Relaxed point defects in PbSbO2I (Cmcm)

Each is one defect in a periodic cell, named by the atoms that it adds and removes. Nearby atoms may have rearranged, and its site needn't be the most stable one. Unless it was free, the lattice is the bulk crystal's, which may come from another functional.

O in place of one Sb atom (I12O25Pb12Sb11, charge -2, atomic moments summing to 0.8 μB), loosely relaxed in r2SCAN:
60
Lattice="0 0 -11.131 8.7035 -6.8801 -5.5655 -8.7035 -6.8801 -5.5655" pbc="T T T"
Pb -0.003 -12.419 -20.861
I -0.007 -10.474 -18.157
O -7.008 -6.922 -16.724
O 7.001 -6.889 -16.677
O -4.433 -6.836 -16.654
O 1.266 -7.058 -16.65
O -1.245 -7.017 -16.625
Pb -0.001 -12.271 -15.303
I -2.906 -10.376 -15.297
I 2.905 -10.388 -15.315
Sb 0 -7.967 -15.296
Sb -5.7 -7.829 -15.296
Sb 5.693 -7.84 -15.313
Pb -2.816 -5.555 -15.289
Pb 2.809 -5.568 -15.31
O -1.263 -7.055 -13.954
O 1.26 -7.027 -13.99
O 4.435 -6.844 -13.956
O -7.012 -6.883 -13.932
O -4.434 -6.884 -13.888
O 7.012 -6.94 -13.887
I -0.01 -10.474 -12.451
Pb -2.855 -8.351 -12.467
Pb 2.835 -8.355 -12.49
Sb 5.742 -5.965 -12.507
Sb -5.742 -5.949 -12.494
I -2.781 -3.526 -12.482
I 2.777 -3.537 -12.482
Sb -0.02 -6.1 -12.442
O 1.411 -6.972 -11.356
O -1.443 -6.962 -11.335
O 4.559 -7.051 -11.194
O -4.54 -6.966 -11.12
O -7.098 -6.867 -11.13
O 7.108 -6.837 -11.095
O 0.028 -4.842 -9.827
I -2.97 -10.345 -9.726
I 2.96 -10.335 -9.749
Sb -5.803 -7.859 -9.73
Sb 5.815 -7.879 -9.742
Pb -2.471 -5.702 -9.732
Pb 2.445 -5.718 -9.748
I -0.005 -2.903 -9.737
O -7.09 -6.822 -8.384
O -4.542 -7.022 -8.282
O 4.548 -7.005 -8.343
O 7.102 -6.862 -8.349
O -1.423 -6.951 -8.116
O 1.431 -6.992 -8.139
Pb 2.865 -8.372 -7.009
Pb -2.845 -8.338 -6.993
Sb 0.025 -6.125 -7.017
Sb 5.734 -5.963 -6.984
Sb -5.734 -5.944 -6.965
I -2.776 -3.535 -6.965
I 2.787 -3.539 -7.001
Pb -0.013 -1.35 -6.781
O 4.422 -6.893 -5.582
I 0.011 -3.366 -4.169
Pb 0.019 -1.338 -1.553

O in place of one Sb atom (I12O25Pb12Sb11, charge -4, atomic moments summing to 0.8 μB), loosely relaxed in r2SCAN:
60
Lattice="0 0 -11.131 8.7035 -6.8801 -5.5655 -8.7035 -6.8801 -5.5655" pbc="T T T"
Pb -0.001 -12.441 -20.853
I -0.004 -10.515 -18.145
O -1.261 -7.029 -16.655
O 1.257 -7.032 -16.67
O 4.417 -6.901 -16.711
O -4.427 -6.846 -16.651
Pb 0 -12.277 -15.304
I -2.932 -10.434 -15.312
I 2.935 -10.43 -15.316
Sb 0.003 -8.008 -15.272
Sb -5.71 -7.821 -15.291
Sb 5.707 -7.824 -15.307
Pb -2.721 -5.624 -15.265
Pb 2.724 -5.626 -15.284
O -1.338 -7.099 -14.022
O 1.357 -7.099 -14.04
O -6.994 -6.854 -13.916
O -4.431 -6.888 -13.88
O 7.001 -6.905 -13.871
O 4.44 -6.838 -13.947
Pb 2.805 -8.341 -12.556
I -0.002 -10.512 -12.457
Pb -2.799 -8.343 -12.547
Sb -5.714 -5.936 -12.486
Sb 5.724 -5.941 -12.498
I -2.778 -3.503 -12.492
I 2.78 -3.514 -12.487
Sb -0.003 -5.959 -12.178
O -1.459 -7.005 -11.321
O 1.462 -7.002 -11.333
O 4.556 -7.032 -11.192
O -4.54 -6.962 -11.118
O -7.094 -6.845 -11.128
O 7.1 -6.815 -11.09
O 0.006 -5.17 -10.125
I -2.942 -10.339 -9.727
I 2.941 -10.333 -9.735
Sb 5.801 -7.861 -9.746
Sb -5.797 -7.849 -9.733
Pb -2.403 -5.688 -9.708
Pb 2.394 -5.689 -9.706
I -0.002 -2.77 -9.739
O -7.079 -6.801 -8.382
O -4.538 -7.035 -8.27
O 4.527 -7.004 -8.337
O 7.078 -6.844 -8.342
O -1.428 -6.991 -8.132
O 1.413 -7.001 -8.143
Pb 2.82 -8.353 -6.994
Pb -2.827 -8.343 -6.979
Sb -0.001 -6.105 -7.011
Sb -5.706 -5.937 -6.961
Sb 5.7 -5.949 -6.981
I -2.802 -3.498 -6.962
I 2.8 -3.461 -6.964
Pb -0.004 -1.337 -6.829
O -6.993 -6.898 -5.599
O 6.983 -6.855 -5.557
I 0.005 -3.325 -4.161
Pb 0.01 -1.314 -1.499

I in place of one O atom (I13O23Pb12Sb12, charge +1), relaxed in r2SCAN:
60
Lattice="0 0 -11.131 8.7035 -6.8801 -5.5655 -8.7035 -6.8801 -5.5655" pbc="T T T"
I 0.01 -10.35 -17.874
O -1.248 -6.889 -16.701
Pb -2.85 -5.467 -15.361
I -2.877 -10.202 -15.27
I 2.945 -10.202 -15.304
Sb 0.034 -7.839 -15.308
Sb 5.8 -7.708 -15.26
Pb 2.893 -5.497 -15.328
Pb 0.051 -12.388 -15.237
Sb -5.451 -7.978 -15.131
O 4.524 -6.762 -13.983
O -4.302 -6.857 -13.896
O -1.236 -6.861 -13.915
O 1.323 -6.86 -13.922
O -6.825 -7.13 -13.797
O 7.093 -6.837 -13.729
Pb -0.429 -2.239 -12.771
I 2.856 -3.484 -12.565
I -0.033 -10.294 -12.497
Pb -2.779 -8.271 -12.533
Pb 2.906 -8.315 -12.529
Sb -5.8 -5.928 -12.523
Sb 0.05 -5.945 -12.532
I -3.12 -3.674 -12.535
Sb 5.777 -5.901 -12.415
O 4.476 -6.981 -11.223
O -7.153 -6.842 -11.16
O -1.237 -6.896 -11.133
O 1.306 -6.901 -11.148
O -4.55 -6.828 -11.137
O 7.004 -6.779 -10.922
I 2.87 -10.294 -9.804
Sb -5.783 -7.771 -9.794
Pb 2.904 -5.483 -9.767
I -3.067 -10.082 -9.707
Sb 5.737 -7.887 -9.723
Sb 0.048 -7.843 -9.737
Pb -2.766 -5.487 -9.734
I -0.009 -3.448 -9.713
Pb -0.486 -11.77 -9.571
O -6.775 -6.538 -8.566
O 4.441 -6.867 -8.49
O -4.283 -6.918 -8.359
O -1.232 -6.89 -8.357
O 1.32 -6.878 -8.373
O 6.966 -7.195 -8.074
Sb -5.433 -5.764 -7.155
Pb 2.88 -8.306 -6.99
Sb 0.038 -5.931 -6.97
Sb 5.718 -5.941 -6.971
I -2.859 -3.531 -7.01
I 2.92 -3.542 -7.003
Pb 0.076 -1.341 -7.042
Pb -2.831 -8.302 -6.911
O 4.437 -6.991 -5.71
I -7.655 -6.945 -5.653
O -4.454 -6.855 -5.555
O 1.308 -6.894 -5.583
O 6.81 -6.379 -5.246
I 0.049 -3.469 -4.387

I in place of one Pb atom (I13O24Pb11Sb12, charge +1), loosely relaxed in r2SCAN:
60
Lattice="0 0 -11.131 8.7035 -6.8801 -5.5655 -8.7035 -6.8801 -5.5655" pbc="T T T"
I 0.012 -13.341 -20.919
I 0.006 -10.449 -18.104
O -7.226 -6.871 -16.676
O 7.172 -6.821 -16.625
Pb 0.005 -12.261 -15.327
I -2.924 -10.219 -15.323
I 2.925 -10.233 -15.319
Sb 5.665 -7.861 -15.255
Sb 0.001 -7.84 -15.314
Pb -2.874 -5.484 -15.297
Pb 2.871 -5.475 -15.295
Sb -5.644 -7.885 -15.238
O -4.432 -6.924 -13.888
O -1.278 -6.854 -13.946
O 1.284 -6.883 -13.913
O 4.448 -6.86 -13.937
O -6.944 -6.812 -13.945
O 6.969 -6.849 -13.875
I -2.868 -3.504 -12.553
I 2.861 -3.492 -12.555
I 0.003 -10.421 -12.515
Pb -2.821 -8.34 -12.48
Pb 2.836 -8.323 -12.481
Sb -5.714 -5.875 -12.485
Sb 0.003 -5.926 -12.53
Sb 5.726 -5.867 -12.487
O -1.272 -6.915 -11.161
O 4.474 -6.897 -11.16
O -7.047 -6.851 -11.148
O -4.473 -6.86 -11.117
O 1.285 -6.883 -11.132
O 7.046 -6.815 -11.099
Sb 0.006 -7.878 -9.755
Pb -2.831 -5.451 -9.755
Pb 2.831 -5.446 -9.758
I -2.925 -10.18 -9.728
I 2.938 -10.167 -9.728
Sb -5.747 -7.818 -9.749
Sb 5.742 -7.815 -9.749
I -0.003 -3.472 -9.743
O -1.282 -6.898 -8.372
O -4.508 -6.825 -8.35
O 4.504 -6.783 -8.398
O -7.071 -6.886 -8.335
O 1.284 -6.919 -8.34
O 7.063 -6.916 -8.287
Pb -2.856 -8.303 -7.027
Pb 2.86 -8.305 -7.012
Sb -5.802 -5.869 -7.015
Sb -0.001 -5.939 -6.971
Sb 5.785 -5.864 -7.019
I -2.892 -3.494 -6.964
I 2.896 -3.471 -6.965
Pb -0.021 -1.401 -6.826
O -1.286 -6.902 -5.591
O 1.285 -6.869 -5.561
O 4.617 -6.897 -5.615
O -4.64 -6.85 -5.563
I -0.004 -3.341 -4.243
Pb -0.009 -1.535 -1.602

I in place of one Pb atom (I13O24Pb11Sb12, charge +3), relaxed in r2SCAN:
60
Lattice="0 0 -11.131 8.7035 -6.8801 -5.5655 -8.7035 -6.8801 -5.5655" pbc="T T T"
I 0 -12.883 -20.88
I 0.006 -10.44 -18.096
O 1.28 -6.863 -16.682
O -7.475 -6.829 -16.548
O 7.338 -6.71 -16.521
Pb -0.008 -12.261 -15.31
I -2.934 -10.298 -15.325
I 2.945 -10.266 -15.302
Sb 5.853 -7.863 -15.337
Sb -5.849 -7.847 -15.284
Sb -0.004 -7.849 -15.312
Pb -2.864 -5.504 -15.321
Pb 2.855 -5.511 -15.308
O 7.495 -6.837 -14.073
O -7.323 -6.709 -14.107
O -1.29 -6.866 -13.944
O 1.282 -6.899 -13.906
O 4.796 -6.898 -13.909
O -4.728 -6.959 -13.829
I -2.914 -3.567 -12.59
I 2.91 -3.561 -12.58
I -0.007 -10.445 -12.522
Pb -2.83 -8.326 -12.479
Pb 2.819 -8.321 -12.461
Sb -0.005 -5.947 -12.52
Sb -5.697 -5.841 -12.382
Sb 5.708 -5.83 -12.387
O -1.278 -6.951 -11.16
O -7.001 -6.938 -11.191
O 7.011 -6.891 -11.158
O 1.276 -6.912 -11.126
O -4.434 -6.773 -11.072
O 4.433 -6.797 -11.134
I 2.871 -10.194 -9.753
Sb 5.689 -7.828 -9.752
I -2.869 -10.188 -9.741
Sb 0.001 -7.908 -9.749
Sb -5.691 -7.836 -9.74
Pb -2.763 -5.432 -9.748
Pb 2.759 -5.426 -9.745
I 0.008 -3.332 -9.746
O -1.28 -6.923 -8.369
O -4.434 -6.802 -8.356
O 4.432 -6.774 -8.416
O -7.009 -6.906 -8.331
O 1.273 -6.948 -8.333
O 7.003 -6.926 -8.305
Sb -5.711 -5.832 -7.106
Sb 5.694 -5.842 -7.105
Pb -2.818 -8.324 -7.031
Pb 2.828 -8.33 -7.019
Sb -0.001 -5.947 -6.977
I -2.915 -3.551 -6.905
I 2.914 -3.57 -6.898
Pb 0.013 -1.487 -6.778
O 4.738 -6.975 -5.66
O -4.785 -6.875 -5.577
O -1.289 -6.899 -5.588
I 0 -3.451 -4.185
Pb -0.014 -1.486 -1.583

I in place of one Pb atom (I13O24Pb11Sb12, charge -1), loosely relaxed in r2SCAN:
60
Lattice="0 0 -11.131 8.7035 -6.8801 -5.5655 -8.7035 -6.8801 -5.5655" pbc="T T T"
I -0.053 -13.152 -21.608
I -0.01 -10.631 -18.123
O -6.676 -6.662 -16.392
O 6.547 -6.285 -16.137
I 2.905 -10.267 -15.354
Pb -2.848 -5.439 -15.376
Pb 0.042 -12.244 -15.306
I -2.869 -10.243 -15.336
Sb 0.018 -7.829 -15.348
Pb 2.858 -5.459 -15.343
Sb -5.55 -7.874 -15.214
Sb 5.626 -7.81 -15.174
O 1.295 -6.852 -13.955
O -1.25 -6.813 -14.004
O 4.362 -6.776 -14.021
O -4.368 -6.737 -14.028
O -6.809 -7.255 -13.644
O 6.824 -7.273 -13.523
I -0.005 -10.039 -12.59
Sb 0.016 -5.925 -12.575
I 2.923 -3.509 -12.559
Pb -2.822 -8.284 -12.548
Pb 2.846 -8.319 -12.529
Sb -5.791 -5.942 -12.503
I -2.899 -3.549 -12.543
Sb 5.786 -5.955 -12.42
O 4.503 -7.004 -11.218
O -4.54 -6.93 -11.205
O -1.268 -6.906 -11.205
O 1.289 -6.877 -11.16
O -7.092 -6.736 -10.962
O 7.015 -6.661 -10.816
I 2.931 -10.16 -9.798
I -2.942 -10.013 -9.807
Sb 0 -7.86 -9.785
Pb -2.873 -5.505 -9.788
Pb 2.854 -5.486 -9.791
Sb -5.802 -7.826 -9.723
Sb 5.769 -7.835 -9.669
I 0.03 -3.386 -9.724
O 4.431 -6.81 -8.489
O -4.467 -6.861 -8.443
O 1.285 -6.889 -8.377
O -1.269 -6.848 -8.42
O -7.013 -6.965 -8.15
O 6.932 -7.075 -7.973
I -2.907 -3.603 -7.054
Pb -2.813 -8.32 -6.991
Pb 2.815 -8.337 -6.993
Sb 0.011 -5.918 -7.006
I 2.895 -3.598 -7.013
Pb 0.056 -1.43 -7.017
Sb -5.624 -5.914 -6.947
Sb 5.584 -5.889 -6.934
O 4.333 -6.99 -5.751
O -4.296 -6.928 -5.697
O -1.249 -6.91 -5.645
O 1.295 -6.858 -5.598
I 0.024 -3.382 -4.252
Pb 0.018 -1.553 -1.565

I in place of one Pb atom (I13O24Pb11Sb12, charge -3), loosely relaxed in r2SCAN:
60
Lattice="0 0 -11.131 8.7035 -6.8801 -5.5655 -8.7035 -6.8801 -5.5655" pbc="T T T"
I -0.017 -10.277 -18.131
O -6.493 -7.661 -17.03
O 6.548 -7.578 -16.945
O 4.252 -6.822 -16.555
O -4.266 -6.782 -16.52
Pb -0.016 -12.336 -15.344
I -2.81 -10.32 -15.282
I 2.817 -10.33 -15.274
Sb -5.449 -7.993 -15.264
Sb -0.003 -7.769 -15.317
Pb -2.864 -5.353 -15.271
Pb 2.868 -5.363 -15.281
Sb 5.465 -7.988 -15.248
O -1.273 -6.771 -13.971
O -6.796 -7.215 -13.866
O 1.275 -6.807 -13.924
O 4.332 -6.777 -13.873
O 6.815 -7.211 -13.848
O -4.312 -6.796 -13.849
I 0.008 -9.801 -12.742
Sb -5.804 -5.986 -12.58
Sb 5.809 -5.987 -12.563
Pb -2.833 -8.237 -12.498
Pb 2.831 -8.227 -12.508
Sb 0.001 -5.858 -12.534
I 2.979 -3.76 -12.434
I -2.98 -3.677 -12.44
O -7.149 -6.881 -11.162
O 4.588 -6.886 -11.08
O 7.148 -6.877 -11.136
O -4.589 -6.844 -11.069
O -1.292 -6.832 -11.147
O 1.278 -6.8 -11.105
I 0.068 -12.478 -10.492
I -0.002 -3.419 -9.768
I -2.988 -10.011 -9.723
I 2.995 -9.98 -9.73
Sb -5.89 -7.801 -9.724
Sb -0.012 -7.825 -9.748
Sb 5.89 -7.827 -9.717
Pb -2.966 -5.49 -9.712
Pb 2.96 -5.521 -9.711
O -1.294 -6.843 -8.366
O 7.091 -6.774 -8.392
O -7.104 -6.733 -8.421
O 4.537 -6.951 -8.257
O -4.541 -6.933 -8.255
O 1.268 -6.883 -8.318
Pb 0.013 -1.357 -7.125
Sb -0.007 -5.861 -6.969
I -2.951 -3.565 -6.981
I 2.923 -3.565 -6.969
Pb 2.817 -8.264 -6.908
Pb -2.837 -8.246 -6.926
Sb -5.802 -6.054 -6.854
Sb 5.774 -6.064 -6.854
O -1.283 -6.812 -5.611
O 1.265 -6.761 -5.565
I 0.015 -3.292 -4.187
Pb 0.003 -1.274 -1.18

I in place of one Pb atom (I13O24Pb11Sb12, charge +2, atomic moments summing to 0.8 μB), loosely relaxed in r2SCAN:
60
Lattice="0 0 -11.131 8.7035 -6.8801 -5.5655 -8.7035 -6.8801 -5.5655" pbc="T T T"
I 0.013 -13.174 -20.927
I 0.013 -10.468 -18.102
O 7.245 -6.773 -16.592
Pb 0.002 -12.257 -15.325
I -2.913 -10.257 -15.326
I 2.931 -10.244 -15.308
Sb 5.709 -7.869 -15.256
Sb 0 -7.838 -15.312
Pb -2.873 -5.487 -15.296
Pb 2.87 -5.482 -15.29
Sb -5.688 -7.89 -15.245
O -7.016 -6.787 -13.98
O -4.491 -6.951 -13.88
O -1.283 -6.852 -13.946
O 1.279 -6.883 -13.903
O 4.508 -6.886 -13.931
O 7.047 -6.825 -13.905
I -2.902 -3.512 -12.573
I 2.882 -3.502 -12.57
I 0.001 -10.454 -12.504
Pb -2.814 -8.348 -12.479
Pb 2.826 -8.325 -12.469
Sb -5.719 -5.899 -12.475
Sb -0.003 -5.935 -12.523
Sb 5.736 -5.883 -12.485
O -7.029 -6.891 -11.159
O -1.276 -6.935 -11.163
O 4.462 -6.869 -11.158
O 1.279 -6.888 -11.123
O -4.457 -6.843 -11.108
O 7.032 -6.84 -11.103
Sb 0.005 -7.888 -9.75
Sb 5.719 -7.817 -9.75
Pb -2.827 -5.453 -9.763
Pb 2.824 -5.439 -9.759
I -2.901 -10.195 -9.727
I 2.921 -10.192 -9.734
Sb -5.723 -7.831 -9.749
I -0.009 -3.269 -9.734
O -1.281 -6.901 -8.377
O -4.484 -6.81 -8.362
O 4.482 -6.762 -8.408
O -7.046 -6.906 -8.333
O 1.284 -6.929 -8.335
O 7.041 -6.935 -8.283
Pb -2.833 -8.312 -7.032
Pb 2.842 -8.313 -7.015
Sb -5.778 -5.871 -7.042
Sb 0.001 -5.943 -6.972
Sb 5.767 -5.867 -7.043
I -2.915 -3.502 -6.956
I 2.918 -3.487 -6.955
Pb -0.025 -1.421 -6.796
O -4.689 -6.867 -5.569
O -1.285 -6.902 -5.593
O 1.285 -6.862 -5.552
O 4.672 -6.915 -5.62
O -7.305 -6.819 -5.518
I -0.013 -3.379 -4.225
Pb -0.004 -1.549 -1.625

I in place of one Pb atom (I13O24Pb11Sb12, charge -2, atomic moments summing to 0.7 μB), loosely relaxed in r2SCAN:
60
Lattice="0 0 -11.131 8.7035 -6.8801 -5.5655 -8.7035 -6.8801 -5.5655" pbc="T T T"
I -0.008 -10.181 -18.048
O -6.799 -7.484 -16.952
O 6.825 -7.432 -16.904
O -4.427 -6.811 -16.571
O 4.426 -6.826 -16.591
Pb -0.007 -12.358 -15.372
I -2.87 -10.295 -15.281
I 2.874 -10.309 -15.275
Sb -5.632 -7.983 -15.301
Sb 5.638 -7.97 -15.29
Sb -0.004 -7.784 -15.289
Pb -2.917 -5.437 -15.275
Pb 2.918 -5.432 -15.281
O -6.937 -7.117 -13.933
O 6.935 -7.122 -13.901
O -4.418 -6.862 -13.866
O -1.282 -6.804 -13.932
O 1.277 -6.847 -13.878
O 4.421 -6.836 -13.885
I 0.001 -10.053 -12.644
Sb -5.854 -5.972 -12.601
Sb 5.851 -5.964 -12.586
Pb -2.91 -8.227 -12.504
Pb 2.909 -8.217 -12.513
Sb -0.001 -5.88 -12.504
I -2.953 -3.668 -12.451
I 2.947 -3.699 -12.454
O -7.162 -6.886 -11.196
O 7.155 -6.867 -11.169
O -1.286 -6.867 -11.133
O 4.603 -6.868 -11.113
O -4.61 -6.84 -11.097
O 1.281 -6.819 -11.087
I 0.046 -11.997 -10.269
I -0.002 -3.419 -9.758
I -3.049 -9.946 -9.704
I 3.061 -9.924 -9.707
Sb -5.9 -7.819 -9.748
Sb -0.001 -7.837 -9.723
Sb 5.896 -7.827 -9.744
Pb -2.96 -5.521 -9.711
Pb 2.962 -5.528 -9.707
O -7.161 -6.791 -8.435
O 7.164 -6.828 -8.403
O -4.603 -6.946 -8.264
O -1.282 -6.858 -8.347
O 1.281 -6.896 -8.298
O 4.605 -6.929 -8.279
Pb 0.004 -1.381 -7.115
I -2.941 -3.585 -6.978
I 2.93 -3.575 -6.964
Pb -2.87 -8.268 -6.913
Pb 2.863 -8.272 -6.904
Sb -5.87 -6.045 -6.889
Sb 5.868 -6.045 -6.887
Sb -0.002 -5.891 -6.945
O -1.282 -6.847 -5.568
O 1.273 -6.803 -5.523
I 0.007 -3.401 -4.221
Pb -0.011 -1.485 -1.374

I in place of one Sb atom (I13O24Pb12Sb11, charge +2), loosely relaxed in r2SCAN:
60
Lattice="0 0 -11.131 8.7035 -6.8801 -5.5655 -8.7035 -6.8801 -5.5655" pbc="T T T"
Pb -0.013 -12.353 -20.872
I -0.019 -10.303 -18.11
O -7.134 -6.916 -16.714
O -4.575 -6.901 -16.687
O 4.557 -6.942 -16.714
O 7.115 -6.892 -16.683
Pb -0.012 -12.371 -15.307
I -2.905 -10.216 -15.313
I 2.889 -10.227 -15.302
Sb -5.864 -7.867 -15.304
Sb -0.014 -7.855 -15.306
Sb 5.847 -7.876 -15.304
Pb -3.003 -5.486 -15.307
Pb 2.974 -5.493 -15.304
O -7.138 -6.889 -13.93
O -4.577 -6.932 -13.896
O 1.276 -6.898 -13.872
O 4.557 -6.911 -13.923
O 7.116 -6.92 -13.898
O -1.302 -6.849 -13.936
Sb -0.02 -5.884 -12.65
I -0.01 -10.303 -12.498
Pb -3.013 -8.347 -12.537
Pb 2.998 -8.341 -12.546
Sb -5.854 -5.939 -12.535
Sb 5.833 -5.939 -12.534
I -2.924 -3.564 -12.539
I 2.907 -3.569 -12.538
O -1.241 -6.964 -11.088
O -7.117 -6.902 -11.146
O -4.556 -6.858 -11.114
O 4.533 -6.887 -11.141
O 7.094 -6.876 -11.116
O 1.238 -6.87 -11.001
I -2.864 -10.163 -9.733
I 2.845 -10.183 -9.737
Sb -5.838 -7.841 -9.739
Sb 5.817 -7.847 -9.741
I -0.007 -7.64 -9.738
Pb -3.1 -5.388 -9.74
Pb 3.076 -5.389 -9.736
I -0.007 -3.42 -9.735
O -1.255 -6.876 -8.479
O 1.228 -6.955 -8.389
O -7.117 -6.87 -8.366
O 4.534 -6.865 -8.366
O -4.555 -6.884 -8.338
O 7.093 -6.907 -8.333
Pb -0.007 -1.418 -6.974
Pb -3.018 -8.341 -6.932
Pb 2.995 -8.349 -6.944
Sb -5.854 -5.934 -6.949
Sb 5.83 -5.943 -6.946
I -2.922 -3.563 -6.945
I 2.901 -3.568 -6.935
Sb 0 -5.883 -6.832
O -1.298 -6.897 -5.607
O 1.281 -6.849 -5.547
I -0.009 -3.528 -4.169
Pb -0.008 -1.416 -1.374

I in place of one Sb atom (I13O24Pb12Sb11, charge -2), loosely relaxed in r2SCAN:
60
Lattice="0 0 -11.131 8.7035 -6.8801 -5.5655 -8.7035 -6.8801 -5.5655" pbc="T T T"
Pb -0.049 -12.427 -20.938
I -0.039 -10.358 -18.272
O 1.219 -6.974 -16.601
O -1.313 -6.896 -16.527
I 2.878 -10.318 -15.357
Sb -5.772 -7.837 -15.354
Pb -0.003 -12.397 -15.338
I -2.924 -10.242 -15.331
Sb 5.705 -7.858 -15.346
Pb 2.859 -5.512 -15.296
Sb -0.059 -7.898 -15.24
Pb -2.854 -5.505 -15.231
O -7.041 -6.868 -13.977
O -4.46 -6.952 -13.911
O 7.018 -6.95 -13.936
O 1.203 -6.908 -13.912
O 4.434 -6.893 -13.948
O -1.342 -6.936 -13.816
I -0.036 -10.721 -12.625
Pb -2.898 -8.328 -12.518
Sb -5.745 -5.955 -12.542
Sb 5.762 -5.988 -12.538
I -2.874 -3.466 -12.529
I 2.871 -3.4 -12.538
Pb 2.853 -8.258 -12.44
Sb 0.086 -5.958 -12.449
O 1.595 -6.645 -11.338
O 4.538 -6.997 -11.184
O -7.039 -6.926 -11.19
O -4.47 -6.891 -11.153
O 7.09 -6.917 -11.159
O -1.138 -7.05 -11.082
I -3.108 -10.618 -9.757
I 2.936 -10.379 -9.767
I -0.325 -8.443 -9.813
Sb 5.798 -7.893 -9.766
Sb -5.749 -7.826 -9.765
Pb 2.747 -5.454 -9.692
I 0.008 -3.346 -9.73
Pb -2.788 -5.391 -9.577
O 4.527 -6.936 -8.401
O 7.096 -6.899 -8.391
O -7.075 -6.848 -8.414
O -4.503 -6.835 -8.367
O 1.484 -6.513 -8.037
O -1.532 -6.406 -7.948
Pb 2.749 -8.183 -7.011
Pb -2.777 -8.119 -6.982
Sb 5.753 -5.959 -7.01
Sb -5.8 -5.896 -6.983
I -2.936 -3.372 -6.954
Pb 0.01 -1.401 -6.964
I 2.902 -3.334 -6.944
Sb 0.041 -5.782 -6.835
O -7.073 -6.899 -5.621
O 4.435 -6.905 -5.612
O 7.013 -6.91 -5.595
O -4.498 -6.831 -5.572
I 0 -3.25 -4.161
Pb -0.001 -1.401 -1.448

I in place of one Sb atom (I13O24Pb12Sb11, charge -4), loosely relaxed in r2SCAN:
60
Lattice="0 0 -11.131 8.7035 -6.8801 -5.5655 -8.7035 -6.8801 -5.5655" pbc="T T T"
Pb -0.017 -12.075 -20.867
I 0.001 -10.808 -17.911
O -4.41 -6.884 -16.662
O -1.257 -6.946 -16.659
O 4.371 -6.933 -16.734
O 1.253 -6.948 -16.639
Pb -0.012 -12.55 -15.297
I -2.908 -10.258 -15.312
I 2.897 -10.236 -15.298
Sb -0.012 -7.935 -15.311
Sb -5.719 -7.833 -15.297
Sb 5.691 -7.841 -15.311
Pb -2.848 -5.568 -15.31
Pb 2.82 -5.558 -15.302
O 1.237 -6.964 -13.963
O -1.272 -6.946 -13.973
O -6.982 -6.853 -13.927
O -4.401 -6.93 -13.865
O 4.369 -6.907 -13.922
O 6.949 -6.924 -13.883
I 0.002 -10.771 -12.675
Sb -0.001 -5.776 -12.589
I -2.909 -3.354 -12.572
Sb -5.71 -5.97 -12.497
Sb 5.689 -5.983 -12.501
I 2.9 -3.357 -12.527
Pb -2.669 -8.16 -12.362
Pb 2.665 -8.189 -12.395
O 1.456 -6.489 -11.408
O -1.49 -6.435 -11.415
O -6.991 -6.977 -11.154
O 4.43 -6.978 -11.142
O -4.436 -6.912 -11.084
O 6.988 -6.935 -11.119
Pb -2.705 -5.382 -9.752
I -3.154 -10.688 -9.741
I 3.065 -10.581 -9.75
I -0.131 -8.827 -9.722
Sb -5.704 -7.905 -9.735
Sb 5.702 -7.911 -9.741
Pb 2.674 -5.446 -9.74
I -0.006 -3.295 -9.742
O -6.986 -6.93 -8.368
O 4.429 -6.932 -8.385
O -4.43 -6.976 -8.324
O 6.988 -6.964 -8.331
O 1.45 -6.492 -8.074
O -1.492 -6.4 -8.069
Pb -2.609 -8.182 -7.169
Pb 2.673 -8.174 -7.077
Sb -5.696 -5.981 -6.969
Sb 5.694 -5.976 -6.985
Pb -0.006 -1.329 -6.996
Sb 0.005 -5.763 -6.89
I 2.891 -3.364 -6.94
I -2.909 -3.344 -6.922
O -6.981 -6.913 -5.599
O 6.957 -6.877 -5.562
I -0.005 -3.109 -4.179
Pb -0.002 -1.333 -1.345

I in place of one Sb atom (I13O24Pb12Sb11, charge +1, atomic moments summing to 0.8 μB), loosely relaxed in r2SCAN:
60
Lattice="0 0 -11.131 8.7035 -6.8801 -5.5655 -8.7035 -6.8801 -5.5655" pbc="T T T"
Pb -0.012 -12.353 -20.871
I -0.018 -10.373 -18.103
O -7.12 -6.923 -16.71
O -4.563 -6.884 -16.677
O -1.298 -6.909 -16.693
O 4.534 -6.929 -16.712
O 7.093 -6.891 -16.679
O 1.267 -6.857 -16.644
Pb -0.012 -12.376 -15.307
I -2.906 -10.278 -15.308
I 2.888 -10.273 -15.304
Sb -5.839 -7.866 -15.305
Sb -0.01 -7.868 -15.305
Sb 5.821 -7.872 -15.304
Pb -2.979 -5.495 -15.304
Pb 2.957 -5.502 -15.306
O -1.283 -6.852 -13.969
O -7.113 -6.889 -13.932
O -4.554 -6.922 -13.897
O 1.28 -6.913 -13.913
O 4.543 -6.893 -13.934
O 7.1 -6.925 -13.9
Sb -0.004 -5.89 -12.661
I -0.014 -10.368 -12.506
Pb -2.959 -8.32 -12.518
Pb 2.93 -8.321 -12.515
Sb -5.838 -5.944 -12.529
Sb 5.825 -5.945 -12.534
I -2.925 -3.56 -12.532
I 2.902 -3.559 -12.534
O -1.322 -6.932 -11.262
O 1.344 -6.901 -11.196
O -7.109 -6.921 -11.15
O -4.548 -6.875 -11.111
O 4.53 -6.898 -11.143
O 7.091 -6.892 -11.12
Pb 3.071 -5.395 -9.756
I -2.869 -10.182 -9.742
I 2.847 -10.205 -9.743
Sb -5.834 -7.858 -9.737
Sb 5.812 -7.859 -9.741
I -0.009 -7.35 -9.739
Pb -3.088 -5.402 -9.724
I -0.006 -3.43 -9.741
O -7.114 -6.889 -8.361
O 4.526 -6.878 -8.369
O -4.552 -6.895 -8.336
O -1.367 -6.891 -8.273
O 7.086 -6.922 -8.328
O 1.3 -6.938 -8.223
Pb -2.948 -8.316 -6.96
Pb 2.942 -8.325 -6.963
Pb -0.005 -1.42 -6.973
Sb -5.847 -5.941 -6.947
Sb 5.816 -5.947 -6.949
I -2.925 -3.557 -6.944
I 2.904 -3.563 -6.945
Sb -0.016 -5.89 -6.818
I -0.007 -3.412 -4.176
Pb -0.012 -1.42 -1.374
